Relaxed structures from a DFT study of a Si dangling bond (backed by two Si and one O) near the interface of HfSiO4 on Si(001)

They can include metastable forms and reference structures, such as a clean host or a free molecule. Learned potentials proposed many of the starting structures, and made any amorphous part.

A reaction's end (FH4Hf19O88Si123, net moment 1 μB), relaxed in r2SCAN:
235
Lattice="10.8885 0 0 0 10.8885 0 -1.2979 0.0441 32.6726" pbc="T T T"
O 9.227 1.4 0.143
O 1.175 3.912 0.083
O 3.615 6.775 0.108
Si 0.228 5.211 0.45
Si 4.85 5.727 0.42
Si 8.099 2.49 0.617
Si 7.445 8.588 0.645
Si 5.691 10.218 0.557
Si 10.301 0.293 0.697
Si 2.263 2.829 0.695
Si 2.557 7.882 0.712
Si 9.324 4.156 1.735
Si 6.512 1.224 1.807
Si 3.851 4.086 1.847
Si 6.453 6.82 1.807
Si 3.841 9.49 1.848
Si 9.17 9.536 1.923
Si 1.033 1.361 2.006
Si 1.101 6.702 2.053
Si 7.894 5.456 3.103
Si 5.181 2.657 3.151
Si 10.563 8.142 3.233
Si 2.467 10.86 3.214
Si 10.589 2.81 3.271
Si 2.518 5.384 3.347
Si 5.131 8.118 3.282
Si 7.862 10.889 3.321
Si 6.558 4.057 4.499
Si 3.801 1.355 4.574
Si 9.241 1.405 4.613
Si 9.196 6.788 4.574
Si 1.087 9.502 4.567
Si 6.493 9.503 4.635
Si 1.09 4.071 4.663
Si 3.818 6.79 4.683
Si 10.625 0.009 5.923
Si 5.217 5.405 5.94
Si 2.444 2.686 5.977
Si 7.879 2.745 5.956
Si 10.587 5.456 5.953
Si 7.867 8.142 5.971
Si 2.428 8.168 5.979
Si 5.139 10.887 5.965
Si 1.081 1.335 7.341
Si 6.518 1.369 7.301
Si 3.823 4.07 7.297
Si 9.243 4.092 7.332
Si 1.056 6.811 7.316
Si 6.53 6.775 7.348
Si 3.787 9.533 7.345
Si 9.255 9.531 7.281
Si 2.446 5.445 8.638
Si 7.886 10.884 8.64
Si -0.283 2.719 8.685
Si 5.174 2.727 8.668
Si 7.896 5.437 8.719
Si -0.288 8.181 8.665
Si 5.155 8.156 8.691
Si 2.436 10.883 8.72
Si 3.828 1.38 10.034
Si 9.217 1.351 10.026
Si 1.107 4.094 10.02
Si 3.773 6.796 10.042
Si 9.256 6.832 10.046
Si 6.545 9.529 10.032
Si 6.512 4.073 10.065
Si 1.064 9.507 10.059
Si 5.19 0.019 11.384
Si 7.852 2.684 11.418
Si 2.497 2.764 11.384
Si -0.248 5.471 11.371
Si 5.145 5.455 11.406
Si 2.423 8.149 11.43
Si 7.891 8.174 11.422
Si -0.316 10.877 11.377
Si 1.105 1.365 12.63
Si 9.248 4.101 12.662
Si 3.833 9.542 12.718
Si 6.492 1.34 12.847
Si 3.833 4.108 12.827
Si 1.072 6.791 12.825
Si 6.497 6.817 12.765
Si 9.234 9.544 12.803
Si -0.227 2.745 13.928
Si 2.445 0.03 14.002
Si 7.859 5.391 14.043
Si 5.172 8.234 14.142
Si 5.158 2.735 14.24
Si 2.474 5.465 14.205
Si -0.317 8.162 14.167
Si 7.853 10.853 14.213
Si 9.32 1.44 15.296
Si 1.055 4.031 15.416
Si 9.089 6.815 15.436
Si 1.155 9.557 15.403
Si 3.669 1.373 15.503
Si 6.607 4.067 15.576
Si 3.861 6.863 15.554
Si 6.523 9.488 15.687
Si -0.124 0.188 16.609
Si -0.493 5.3 16.589
Si 5.629 5.868 16.719
Si 8.363 2.964 16.794
Si 2.741 8.523 16.825
Si 4.901 10.789 16.825
Si 2.015 2.442 16.882
Si 7.324 7.541 16.893
O 9.368 4.197 17.251
O 0.905 1.27 17.371
O 3.852 9.64 17.528
H 9.99 10.329 17.629
O 0.325 6.181 17.679
O 5.358 0.824 18.107
O 8.203 2.042 18.101
H 5.255 5.51 18.109
O 2.075 8.21 18.287
O 2.376 2.992 18.36
O 7.628 7.546 18.506
Hf 0.575 7.177 19.316
O 3.15 0.658 19.616
Si 4.784 1.013 19.604
O -0.321 0.468 19.84
O 9.911 8.579 19.778
Hf 3.191 9.431 19.886
Hf 8.834 1.74 19.959
Hf 1.517 2.118 19.977
O 9.806 5.902 20.012
O -0.119 3.28 20.149
O 4.148 7.748 20.107
O 5.092 2.463 20.221
O 4.331 5.062 20.247
O 7.505 0.408 20.306
O 1.938 6.265 20.332
O 1.267 9.235 20.338
O 8.317 3.655 20.448
Hf 8.235 7.308 20.375
Si -0.233 9.86 20.511
O 5.201 10.552 20.471
Si 9.707 4.405 20.724
Si 3.51 6.379 20.742
Si 4.247 3.634 21.006
O 2.704 3.187 21.085
O 7.61 9.013 21.28
Si 6.621 10.382 21.446
O 7.038 6.249 21.661
O 1.388 0.976 21.879
O 3.165 9.78 22.045
O 9.33 1.686 22.113
O -0.62 9.929 22.077
O 9.947 4.747 22.3
O 3.619 6.569 22.324
O 9.293 7.381 22.351
O 4.91 3.895 22.495
O 5.743 9.265 22.6
Si 2.672 0.322 22.702
O 6.918 0.588 22.66
O 3.85 1.368 22.905
Si 8.017 1.691 23.134
Si 9.657 6.054 23.225
Hf 7.357 8.036 23.212
Hf -0.184 0.434 23.309
Hf 6.54 5.069 23.338
Hf 4.134 8.212 23.301
O 7.317 3.124 23.385
O 5.739 6.997 23.908
O 2.1 8.013 24.038
O 1.851 0.043 24.087
O 8.246 5.923 24.059
Hf 4.609 2.68 24.198
O 0.046 6.212 24.174
O 8.914 1.033 24.365
O 7.861 9.191 24.662
Si 1.34 6.84 24.891
O 5.671 1.273 25.037
O -0.224 10.064 24.964
O 4.02 9.281 25.104
O 5.621 4.397 25.165
O 2.418 5.676 25.231
O 3.031 3.126 25.291
Hf 1.706 9.48 25.692
Hf 8.876 10.365 25.828
Si 2.517 4.374 26.194
O 0.935 7.724 26.188
Si 5.904 1.101 26.606
Si 4.582 9.271 26.613
O 7.454 0.718 26.938
O 1.058 4.203 26.901
O -0.995 1.151 27.009
O 5.692 8.175 27.025
O 5.054 10.723 27.127
Hf 5.689 4.426 27.219
O 5.57 2.494 27.306
O 1.269 10.646 27.255
O 3.571 4.621 27.429
O 3.191 9.023 27.425
O 8.96 9.175 27.401
O 7.609 4.703 27.727
Si 0.281 0.793 27.914
O 1.118 2.009 28.598
O 5.182 6.157 28.592
Si 5.803 7.654 28.591
Hf 8.435 1.11 28.702
Hf 0.597 4.051 28.759
O 9.534 3.186 28.893
Si 8.463 8.903 28.908
Si 8.623 4.582 28.984
O 7.372 7.688 28.999
O 3.358 0.767 29.11
O -0.954 5.593 29.055
O -0.584 0.238 29.216
Hf 3.272 9.701 29.377
O 5.222 3.835 29.53
O 4.878 8.565 29.547
O 7.824 10.276 29.465
O 1.596 5.789 29.576
Hf 3.637 5.084 29.676
O 7.136 2.074 29.763
O -1.112 8.493 29.822
O 2.334 3.452 29.863
O 1.591 8.816 29.871
Si 2.424 1.766 29.982
O 7.694 4.547 30.323
Si 6.512 3.4 30.414
Hf 0.115 6.988 30.363
Hf 0.188 10.115 30.8
O 1.443 0.747 30.852
F 3.527 1.984 31.253
H 3.908 0.53 31.431
O 4.001 5.415 31.564
O 4.008 10.439 31.584
O -0.985 6.076 31.719
H 6.564 8.279 31.933
O 6.115 3.189 31.962
O 0.447 8.373 32.031
O -1.167 10.649 32.059

A reaction's end (FH4Hf19O88Si123, net moment 1 μB), relaxed in r2SCAN:
235
Lattice="10.8885 0 0 0 10.8885 0 -1.2979 0.0441 32.6726" pbc="T T T"
O 9.291 1.439 0.133
O 1.278 3.929 0.12
O 3.628 6.825 0.071
Si 0.292 5.21 0.497
Si 4.85 5.777 0.46
Si 8.154 2.51 0.646
Si 7.452 8.673 0.641
Si 5.695 10.311 0.621
Si 10.393 0.366 0.71
Si 2.576 7.922 0.727
Si 2.318 2.915 0.88
Si 9.364 4.186 1.761
Si 6.478 6.881 1.807
Si 6.554 1.291 1.859
Si 3.853 9.528 1.89
Si 9.224 9.592 1.899
Si 3.897 4.191 1.974
Si 1.061 1.411 2.099
Si 1.135 6.739 2.082
Si 7.924 5.505 3.107
Si 5.228 2.714 3.216
Si 10.584 8.187 3.239
Si 7.914 0.037 3.334
Si 10.607 2.861 3.33
Si 5.154 8.152 3.308
Si 2.496 10.891 3.273
Si 2.532 5.458 3.43
Si 6.606 4.112 4.541
Si 3.838 1.394 4.616
Si 9.221 6.832 4.59
Si 1.105 9.531 4.603
Si 6.53 9.541 4.649
Si 9.266 1.441 4.656
Si 1.11 4.118 4.721
Si 3.853 6.846 4.743
Si 5.176 0.034 5.984
Si 10.649 0.042 5.95
Si 2.473 2.72 6.007
Si 7.91 2.786 5.988
Si 5.249 5.444 5.973
Si 10.6 5.506 5.982
Si 2.449 8.211 6.017
Si 7.894 8.175 5.986
Si 6.545 1.405 7.325
Si 3.851 4.104 7.322
Si 1.077 6.847 7.345
Si 9.277 9.562 7.303
Si 1.107 1.367 7.366
Si 9.27 4.131 7.362
Si 6.56 6.812 7.374
Si 3.815 9.575 7.368
Si 2.467 5.474 8.649
Si 2.461 0.028 8.735
Si 7.908 0.025 8.651
Si -0.259 2.75 8.698
Si 5.196 2.755 8.682
Si 7.918 5.469 8.737
Si -0.27 8.213 8.681
Si 5.175 8.187 8.703
Si 3.851 1.41 10.049
Si 9.237 1.38 10.036
Si 1.13 4.122 10.033
Si 6.565 9.558 10.043
Si 6.533 4.101 10.078
Si 3.792 6.823 10.051
Si 9.277 6.863 10.062
Si 1.086 9.536 10.07
Si 5.207 0.042 11.388
Si 7.869 2.706 11.421
Si 2.514 2.787 11.388
Si -0.231 5.496 11.373
Si 5.159 5.478 11.408
Si 2.44 8.171 11.432
Si 7.906 8.199 11.426
Si -0.299 10.901 11.378
Si 1.121 1.384 12.629
Si 9.265 4.122 12.661
Si 3.848 9.563 12.719
Si 3.848 4.127 12.828
Si 1.087 6.813 12.828
Si 6.511 6.839 12.765
Si 9.25 9.566 12.805
Si 6.509 1.36 12.851
Si -0.213 2.759 13.917
Si 2.454 0.044 13.996
Si 7.868 5.405 14.03
Si 5.184 8.253 14.132
Si 5.166 2.747 14.236
Si 2.483 5.478 14.196
Si -0.305 8.182 14.166
Si 7.868 10.87 14.213
Si 9.341 1.457 15.294
Si 1.067 4.038 15.408
Si 9.098 6.826 15.423
Si 1.166 9.577 15.407
Si 3.674 1.38 15.501
Si 3.874 6.874 15.536
Si 6.617 4.078 15.563
Si 6.533 9.498 15.682
Si -0.108 0.211 16.617
Si -0.495 5.296 16.564
Si 5.636 5.876 16.702
Si 8.366 2.974 16.778
Si 2.751 8.519 16.805
Si 4.903 10.789 16.816
Si 2.027 2.456 16.878
Si 7.327 7.545 16.868
O 9.373 4.201 17.253
O 0.912 1.291 17.419
O 3.855 9.636 17.543
H 9.995 10.344 17.624
O 0.323 6.176 17.664
O 5.35 0.824 18.107
O 8.192 2.052 18.091
H 5.263 5.528 18.096
O 2.101 8.18 18.282
O 2.394 3.004 18.363
O 7.622 7.539 18.494
Hf 0.57 7.165 19.288
O 3.132 0.64 19.616
Si 4.765 0.996 19.596
O -0.343 0.453 19.836
O 9.898 8.556 19.768
Hf 3.183 9.404 19.833
Hf 8.812 1.729 19.935
Hf 1.492 2.087 19.921
O 9.793 5.882 19.997
O -0.145 3.249 20.126
O 5.072 2.437 20.235
O 4.122 7.728 20.173
O 7.492 0.384 20.293
O 4.297 5.039 20.251
O 1.902 6.238 20.33
Hf 8.232 7.286 20.34
O 1.258 9.233 20.306
O 8.297 3.637 20.454
Si -0.245 9.842 20.491
O 5.181 10.524 20.454
Si 9.695 4.383 20.706
Si 3.466 6.345 20.756
Si 4.204 3.604 20.994
O 2.668 3.145 21.073
O 7.586 8.981 21.261
Si 6.601 10.351 21.416
O 7.027 6.219 21.649
O 1.349 0.952 21.881
O 3.138 9.759 22.041
O 9.304 1.653 22.116
O -0.636 9.893 22.062
O 9.944 4.721 22.283
O 3.552 6.509 22.346
O 9.272 7.352 22.355
O 4.868 3.873 22.489
O 6.882 0.546 22.643
O 5.715 9.224 22.58
Si 2.633 0.292 22.691
O 3.804 1.343 22.923
Si 7.979 1.65 23.118
Si 9.635 6.017 23.214
Hf 7.317 7.99 23.172
Hf -0.219 0.403 23.285
Hf 6.524 5.038 23.299
Hf 4.091 8.177 23.256
O 7.282 3.085 23.368
O 5.706 6.949 23.869
O 8.224 5.868 24.046
O 2.032 7.992 24.006
O 1.82 10.895 24.088
Hf 4.569 2.671 24.176
O 0.017 6.154 24.185
O 8.859 0.966 24.351
O 7.805 9.105 24.672
Si 1.316 6.801 24.867
O 5.674 1.293 25.003
O -0.256 10.02 24.965
O 3.969 9.169 25.109
O 5.605 4.376 25.174
O 2.429 5.666 25.212
O 3.011 3.109 25.323
Hf 1.674 9.426 25.66
Hf 8.823 10.296 25.791
Si 2.527 4.385 26.196
O 0.932 7.67 26.184
Si 5.895 1.082 26.564
Si 4.552 9.223 26.609
O 7.428 0.668 26.923
O -1.057 1.117 26.94
O 1.067 4.261 26.925
O 5.056 10.685 27.029
O 5.636 8.121 27.078
Hf 5.686 4.402 27.199
O 5.6 2.472 27.301
O 1.205 10.531 27.299
O 3.583 4.612 27.441
O 8.935 9.161 27.425
O 3.17 9.048 27.454
O 7.599 4.717 27.735
Si 0.19 0.714 27.824
O 1.116 1.976 28.351
Hf 8.392 1.091 28.677
O 5.131 6.165 28.713
Si 5.744 7.665 28.662
Hf 0.586 4.065 28.762
O 3.574 0.843 28.949
O 9.55 3.188 28.858
Si 8.436 8.889 28.928
Si 8.628 4.583 28.974
O -0.937 5.591 29.047
O 7.321 7.702 29.055
O -0.606 0.304 29.209
Hf 3.217 9.746 29.388
Si 2.33 1.667 29.478
O 7.829 10.274 29.496
O 5.246 3.792 29.558
O 4.829 8.635 29.584
Hf 3.672 5.016 29.727
O 1.601 5.668 29.65
O 7.165 2.069 29.782
O 2.403 3.26 29.843
O -1.121 8.487 29.843
O 1.586 8.701 29.862
O 7.723 4.54 30.328
Si 6.547 3.391 30.443
Hf 0.158 6.962 30.394
O 1.684 0.499 30.454
Hf 0.157 10.036 30.731
O 3.97 5.351 31.61
H 3.13 0.307 31.67
O -0.925 6.047 31.734
O 3.852 10.543 31.663
H 6.534 8.369 31.916
O 6.132 3.177 31.98
O 0.43 8.399 32.04
O -0.966 10.816 32.071
F 1.837 2.181 32.39

A reaction's end (FH4Hf19O88Si123, net moment 1 μB), relaxed in r2SCAN:
235
Lattice="10.8885 0 0 0 10.8885 0 -1.2979 0.0441 32.6726" pbc="T T T"
O 9.245 1.4 0.134
O 1.18 3.904 0.088
O 3.626 6.777 0.117
Si 0.235 5.208 0.445
Si 4.854 5.724 0.426
Si 8.113 2.487 0.616
Si 7.455 8.583 0.644
Si 5.706 10.217 0.556
Si 10.331 0.311 0.706
Si 2.265 2.819 0.696
Si 2.557 7.877 0.711
Si 9.333 4.154 1.737
Si 6.527 1.221 1.808
Si 3.859 4.077 1.847
Si 6.462 6.816 1.808
Si 3.846 9.49 1.841
Si 9.191 9.535 1.907
Si 1.042 1.37 2.035
Si 1.107 6.695 2.054
Si 7.903 5.453 3.104
Si 5.193 2.652 3.152
Si 10.573 8.14 3.23
Si 2.48 10.856 3.22
Si 10.595 2.82 3.285
Si 2.524 5.377 3.347
Si 5.136 8.118 3.277
Si 7.881 10.884 3.315
Si 6.567 4.055 4.501
Si 3.813 1.353 4.577
Si 9.251 1.401 4.616
Si 9.204 6.788 4.574
Si 1.096 9.498 4.569
Si 6.505 9.502 4.63
Si 1.099 4.074 4.675
Si 3.827 6.787 4.679
Si 5.225 5.403 5.941
Si 10.634 10.895 5.926
Si 2.454 2.684 5.981
Si 7.887 2.742 5.958
Si 10.594 5.46 5.959
Si 7.874 8.141 5.971
Si 2.436 8.164 5.979
Si 5.152 10.885 5.965
Si 1.089 1.333 7.343
Si 6.526 1.368 7.304
Si 3.831 4.07 7.3
Si 9.25 4.091 7.334
Si 1.064 6.812 7.321
Si 6.538 6.774 7.349
Si 3.796 9.531 7.343
Si 9.262 9.53 7.283
Si 2.453 5.444 8.641
Si 7.893 10.883 8.643
Si -0.275 2.718 8.687
Si 5.181 2.726 8.671
Si 7.903 5.436 8.721
Si -0.282 8.181 8.669
Si 5.162 8.155 8.693
Si 2.444 10.881 8.721
Si 3.834 1.38 10.036
Si 9.223 1.351 10.028
Si 1.114 4.093 10.023
Si 3.779 6.796 10.045
Si 9.262 6.832 10.049
Si 6.551 9.529 10.034
Si 6.519 4.073 10.068
Si 1.071 9.508 10.062
Si 5.195 0.018 11.387
Si 7.858 2.683 11.421
Si 2.503 2.763 11.387
Si -0.243 5.471 11.373
Si 5.15 5.454 11.409
Si 2.429 8.148 11.433
Si 7.897 8.173 11.424
Si -0.309 10.878 11.38
Si 1.11 1.366 12.633
Si 9.254 4.101 12.664
Si 3.837 9.543 12.721
Si 6.496 1.341 12.849
Si 3.838 4.108 12.83
Si 1.077 6.79 12.828
Si 6.501 6.818 12.768
Si 9.24 9.544 12.805
Si -0.222 2.745 13.932
Si 2.449 0.03 14.007
Si 7.863 5.391 14.045
Si 5.175 8.235 14.145
Si 5.162 2.735 14.243
Si 2.479 5.465 14.208
Si -0.312 8.162 14.169
Si 7.858 10.853 14.214
Si 9.324 1.441 15.3
Si 1.059 4.033 15.421
Si 9.092 6.817 15.436
Si 1.159 9.556 15.407
Si 3.671 1.374 15.507
Si 6.611 4.068 15.579
Si 3.864 6.864 15.558
Si 6.526 9.49 15.688
Si -0.121 0.188 16.613
Si -0.49 5.303 16.59
Si 5.634 5.869 16.721
Si 8.367 2.965 16.798
Si 2.745 8.524 16.831
Si 4.903 10.791 16.828
Si 2.016 2.443 16.889
Si 7.327 7.544 16.892
O 9.372 4.199 17.254
O 0.907 1.269 17.375
O 3.856 9.64 17.533
H 9.993 10.329 17.634
O 0.326 6.188 17.679
O 5.357 0.827 18.11
O 8.209 2.044 18.104
H 5.261 5.514 18.113
O 2.081 8.212 18.295
O 2.372 2.993 18.368
O 7.63 7.553 18.505
Hf 0.572 7.183 19.318
O 3.146 0.662 19.62
Si 4.78 1.017 19.606
O 9.909 8.585 19.784
O -0.321 0.471 19.851
Hf 3.189 9.436 19.894
Hf 8.834 1.743 19.965
Hf 1.513 2.119 19.986
O 9.802 5.906 20.01
O 4.139 7.754 20.14
O 5.087 2.469 20.218
O -0.12 3.284 20.153
O 7.501 0.413 20.306
O 4.321 5.07 20.251
O 1.926 6.266 20.338
O 1.266 9.238 20.344
O 8.316 3.658 20.449
Hf 8.232 7.314 20.376
Si -0.234 9.863 20.523
O 5.197 10.557 20.474
Si 9.705 4.41 20.724
Si 3.494 6.379 20.759
Si 4.243 3.639 21.005
O 2.701 3.189 21.092
O 7.607 9.019 21.279
Si 6.618 10.387 21.448
O 7.037 6.253 21.658
O 1.381 0.981 21.895
O 9.331 1.685 22.12
O 3.157 9.787 22.053
O -0.617 9.929 22.091
O 9.944 4.753 22.3
O 3.592 6.559 22.343
O 9.29 7.387 22.348
O 4.912 3.899 22.49
O 5.74 9.271 22.599
Si 2.665 0.325 22.718
O 6.916 0.595 22.66
O 3.843 1.371 22.912
Si 8.016 1.696 23.139
Si 9.652 6.061 23.223
Hf 7.353 8.042 23.211
Hf -0.189 0.436 23.324
Hf 6.542 5.073 23.336
Hf 4.127 8.215 23.294
O 7.332 3.138 23.379
O 5.735 7.002 23.898
O 1.847 0.048 24.108
O 8.243 5.934 24.059
O 2.089 8.028 24.053
Hf 4.595 2.699 24.192
O 0.039 6.22 24.174
O 8.906 1.032 24.372
O 7.864 9.191 24.663
Si 1.331 6.846 24.893
O 5.695 1.318 25.013
O -0.225 10.08 24.999
O 4.024 9.279 25.084
O 5.613 4.412 25.16
O 2.407 5.679 25.227
O 3.017 3.128 25.291
Hf 1.698 9.477 25.716
Hf 8.863 10.367 25.843
Si 2.509 4.379 26.191
O 0.925 7.72 26.197
Si 5.912 1.129 26.581
Si 4.58 9.287 26.593
O 7.46 0.754 26.927
O 1.051 4.197 26.898
O -0.993 1.135 27.017
O 5.653 8.167 27.033
O 5.089 10.729 27.065
Hf 5.675 4.446 27.215
O 5.57 2.515 27.293
O 3.566 4.634 27.42
O 3.173 9.076 27.389
O 8.901 9.186 27.43
O 1.223 10.554 27.376
O 7.594 4.723 27.727
Si 0.248 0.762 27.954
O 1.12 1.981 28.589
O 5.137 6.179 28.621
Si 5.719 7.691 28.615
Hf 8.404 1.129 28.709
Hf 0.591 4.034 28.753
O 9.52 3.19 28.886
Si 8.395 8.923 28.937
O 3.484 0.814 28.983
Si 8.612 4.591 28.977
O -0.962 5.598 29.032
O 7.282 7.734 29.051
O -0.639 0.286 29.27
Hf 3.142 9.763 29.352
O 5.218 3.848 29.532
O 4.751 8.613 29.518
O 7.781 10.307 29.489
O 1.577 5.746 29.583
Hf 3.625 5.085 29.68
O 7.122 2.093 29.775
O 2.356 3.424 29.801
O -1.178 8.494 29.846
O 1.511 8.688 29.818
Si 2.484 1.733 29.861
O 7.691 4.563 30.322
Hf 0.106 6.975 30.327
Si 6.504 3.421 30.422
O 1.634 0.465 30.596
Hf 0.157 10.035 30.762
F 3.463 1.956 31.225
H 3.905 0.523 31.439
O 3.991 5.398 31.57
O 4.045 10.44 31.588
O -0.977 6.06 31.709
H 6.562 8.271 31.929
O 6.116 3.2 31.972
O 0.435 8.354 32.032
O -1.061 10.712 32.091

A reaction's end (FH4Hf19O88Si123, net moment 1 μB), relaxed in r2SCAN:
235
Lattice="10.8885 0 0 0 10.8885 0 -1.2979 0.0441 32.6726" pbc="T T T"
O 9.238 1.421 0.119
O 3.599 6.824 0.094
Si 1.933 2.73 0.156
Si 4.832 5.778 0.429
Si 5.657 10.259 0.43
O 1.525 4.26 0.508
Si 8.121 2.515 0.619
Si 0.293 5.354 0.568
Si 7.442 8.653 0.619
Si 10.305 0.301 0.67
Si 2.567 7.95 0.724
Si 9.357 4.204 1.714
Si 6.493 1.266 1.756
Si 6.457 6.879 1.782
Si 3.873 9.555 1.83
Si 1.047 1.426 1.894
Si 9.16 9.579 1.903
Si 3.925 4.243 1.987
Si 1.11 6.857 2.133
Si 7.912 5.512 3.073
Si 2.491 0.061 3.15
Si 5.215 2.708 3.154
Si 10.634 2.861 3.221
Si 7.855 0.062 3.283
Si 5.141 8.172 3.266
Si 10.554 8.26 3.275
Si 2.508 5.479 3.394
Si 6.589 4.12 4.494
Si 3.813 1.414 4.557
Si 9.265 1.461 4.568
Si 9.199 6.844 4.567
Si 1.107 9.618 4.558
Si 6.506 9.557 4.616
Si 1.093 4.121 4.662
Si 3.839 6.869 4.699
Si 5.148 0.05 5.948
Si 10.631 0.085 5.92
Si 7.915 2.8 5.936
Si 5.234 5.46 5.934
Si 10.588 5.507 5.946
Si 2.457 2.739 5.969
Si 7.87 8.194 5.963
Si 2.438 8.255 5.969
Si 1.089 1.398 7.341
Si 6.538 1.421 7.275
Si 3.838 4.122 7.287
Si 9.257 4.143 7.334
Si 6.539 6.827 7.347
Si 1.068 6.871 7.294
Si 3.8 9.595 7.345
Si 9.267 9.582 7.268
Si 7.893 0.042 8.627
Si 2.454 5.498 8.622
Si 2.441 0.047 8.717
Si -0.273 2.772 8.689
Si 5.19 2.771 8.652
Si 7.902 5.482 8.716
Si -0.281 8.227 8.653
Si 5.16 8.204 8.689
Si 3.841 1.426 10.025
Si 9.223 1.393 10.019
Si 1.12 4.145 10.015
Si 3.779 6.838 10.037
Si 9.266 6.876 10.039
Si 6.554 9.573 10.025
Si 6.52 4.113 10.06
Si 1.072 9.548 10.052
Si -0.312 0.024 11.371
Si 5.194 0.056 11.378
Si 7.856 2.719 11.415
Si 2.506 2.804 11.376
Si -0.244 5.512 11.366
Si 5.146 5.489 11.401
Si 2.426 8.185 11.427
Si 7.896 8.211 11.415
Si 1.113 1.398 12.62
Si 9.256 4.134 12.656
Si 3.839 9.575 12.713
Si 6.495 1.371 12.844
Si 3.837 4.139 12.825
Si 1.075 6.823 12.823
Si 6.502 6.848 12.758
Si 9.238 9.575 12.798
Si -0.222 2.771 13.922
Si 2.446 0.057 14
Si 7.858 5.414 14.038
Si 5.174 8.26 14.137
Si 5.156 2.758 14.24
Si 2.472 5.488 14.202
Si -0.318 8.189 14.165
Si 7.853 10.878 14.209
Si 9.325 1.463 15.288
Si 1.06 4.046 15.419
Si 9.09 6.834 15.431
Si 1.157 9.578 15.4
Si 3.671 1.39 15.508
Si 3.86 6.884 15.545
Si 6.609 4.085 15.574
Si 6.527 9.506 15.687
Si -0.127 0.205 16.604
Si -0.499 5.309 16.58
Si 5.625 5.884 16.711
Si 8.363 2.972 16.795
Si 2.736 8.533 16.823
Si 4.897 10.794 16.827
Si 2.015 2.452 16.894
Si 7.323 7.551 16.89
O 9.363 4.21 17.25
O 0.898 1.282 17.378
O 3.85 9.641 17.524
H 9.977 10.343 17.615
O 0.321 6.189 17.669
O 5.351 0.818 18.118
O 8.207 2.041 18.097
H 5.247 5.528 18.101
O 2.068 8.211 18.284
O 2.376 2.982 18.379
O 7.624 7.535 18.503
Hf 0.572 7.163 19.315
O 3.138 0.631 19.621
Si 4.771 0.989 19.613
O -0.326 0.44 19.838
O 9.898 8.554 19.774
Hf 3.185 9.404 19.899
Hf 8.825 1.712 19.959
Hf 1.503 2.084 19.98
O 9.802 5.876 20.007
O -0.128 3.25 20.147
O 4.145 7.718 20.087
O 5.076 2.433 20.243
O 7.495 0.376 20.303
O 4.322 5.029 20.258
O 1.935 6.24 20.318
O 1.257 9.202 20.346
O 8.311 3.627 20.449
Hf 8.228 7.277 20.371
Si -0.244 9.832 20.511
O 5.186 10.524 20.476
Si 9.701 4.379 20.721
Si 3.505 6.356 20.734
Si 4.223 3.604 21.018
O 2.682 3.155 21.099
O 7.582 8.975 21.277
Si 6.608 10.35 21.447
O 7.027 6.208 21.657
O 1.371 0.93 21.89
O 9.324 1.644 22.107
O 3.154 9.741 22.057
O -0.642 9.889 22.073
O 9.945 4.72 22.297
O 3.604 6.559 22.315
O 9.276 7.346 22.351
O 4.878 3.861 22.513
O 5.72 9.231 22.613
Si 2.65 0.276 22.718
O 6.902 0.558 22.657
O 3.815 1.337 22.924
Si 8.012 1.655 23.125
Si 9.64 6.02 23.227
Hf 7.328 7.986 23.201
Hf -0.195 0.376 23.32
Hf 6.534 5.016 23.328
Hf 4.117 8.173 23.333
O 7.342 3.104 23.365
O 5.717 6.948 23.906
O 2.074 7.952 24.044
O 8.226 5.887 24.057
O 1.838 10.875 24.106
Hf 4.529 2.669 24.217
O 0.014 6.171 24.198
O 8.895 0.977 24.355
O 7.826 9.124 24.663
Si 1.317 6.788 24.905
O 5.659 1.302 25.015
O -0.244 9.997 24.958
O 5.591 4.362 25.163
O 2.383 5.611 25.25
O 3.962 9.191 25.173
O 2.971 3.074 25.365
Hf 1.735 9.405 25.73
Hf 8.854 10.297 25.803
O 0.942 7.661 26.218
Si 2.484 4.344 26.254
Si 5.902 1.082 26.577
Si 4.526 9.246 26.697
O 7.439 0.664 26.915
O -1.055 1.13 26.957
O 1.051 4.218 27.022
O 5.653 8.143 27.07
O 5.056 10.712 27.077
Hf 5.689 4.408 27.207
O 1.202 10.588 27.234
O 5.621 2.477 27.307
O 8.971 9.137 27.403
O 3.572 4.584 27.462
O 3.163 9.066 27.535
O 7.602 4.736 27.709
Si 0.2 0.728 27.837
O 1.115 1.955 28.448
O 5.172 6.114 28.642
Si 5.796 7.616 28.625
Hf 8.395 1.072 28.682
O 9.507 3.173 28.817
Hf 0.56 4.01 28.866
Si 8.465 8.857 28.904
Si 8.621 4.58 28.955
O 7.38 7.64 29
O 3.52 0.786 29.064
O -0.935 5.566 29.082
O -0.603 0.257 29.198
O 5.24 3.777 29.543
O 7.827 10.232 29.459
Si 2.309 1.639 29.613
O 4.906 8.527 29.599
Hf 3.665 5.003 29.699
O 1.6 5.653 29.682
Hf 3.342 9.726 29.671
O 7.153 2.033 29.797
O -1.096 8.467 29.821
O 2.433 3.252 29.91
O 1.605 8.725 29.932
O 7.709 4.524 30.304
Si 6.54 3.374 30.421
Hf 0.172 6.975 30.399
O 1.593 0.61 30.665
Hf 0.181 10.057 30.746
F -0.082 2.655 31.347
O 3.967 5.375 31.589
O 3.879 10.244 31.556
O -0.921 6.042 31.746
H 6.597 8.307 31.929
O 6.111 3.197 31.962
O -1.098 10.701 32.039
O 0.393 8.394 32.063
H 2.07 2.629 32.511
